Relaxed crystal structures

Cr2MnB4 (Immm), relaxed in r2SCAN:
{"group": "Immm", "cell": {"a": 2.949, "b": 2.959, "c": 13.144}, "sites": [["Mn", "2a", 0, 0, 0], ["Cr", "4j", 0.5, 0, 0.189], ["B", "4i", 0, 0, 0.4339], ["B", "4j", 0.5, 0, 0.3609]]}
